Relaxed structures: Fm-3m Pt(111) on Im-3m Fe(110)

5 cells of Pt(111) on 6 of Fe(110), with [1-21] along [1-1-1]; the film is strained by +2.6% and +0.5% in the plane and −1.9% along its normal. The learned potential PET-MAD placed the film on the substrate, for up to three pairs of terminations. DFT then relaxed up to 6 Å on each side of the interface, with the rest of the substrate held and the rest of the film rigid, and the same atoms of each slab alone.

The strained slab of Fm-3m Pt(111) alone (Pt30), relaxed in r2SCAN+rVV10:
30
Lattice="4.9449 0 0 -2.4725 6.9932 0 0 0 25.6" pbc="T T F"
Pt 0.919 0.472 7.292
Pt 3.392 1.87 7.292
Pt 0.92 3.268 7.292
Pt -1.551 4.668 7.292
Pt 0.921 6.065 7.292
Pt 2.536 0.477 9.525
Pt 0.063 1.876 9.525
Pt 2.536 3.274 9.525
Pt 0.064 4.673 9.525
Pt 2.537 6.071 9.525
Pt 4.173 0.485 11.716
Pt 1.701 1.884 11.716
Pt -0.771 3.283 11.716
Pt 1.701 4.681 11.716
Pt -0.771 6.08 11.716
Pt 0.876 0.484 13.902
Pt 3.349 1.883 13.902
Pt 0.876 3.282 13.902
Pt -1.596 4.68 13.902
Pt 0.876 6.079 13.902
Pt 2.516 0.485 16.105
Pt 0.044 1.884 16.105
Pt 2.516 3.283 16.105
Pt 0.044 4.681 16.105
Pt 2.516 6.08 16.105
Pt 4.156 0.488 18.349
Pt 1.684 1.887 18.349
Pt -0.789 3.286 18.349
Pt 1.684 4.684 18.349
Pt -0.789 6.083 18.349
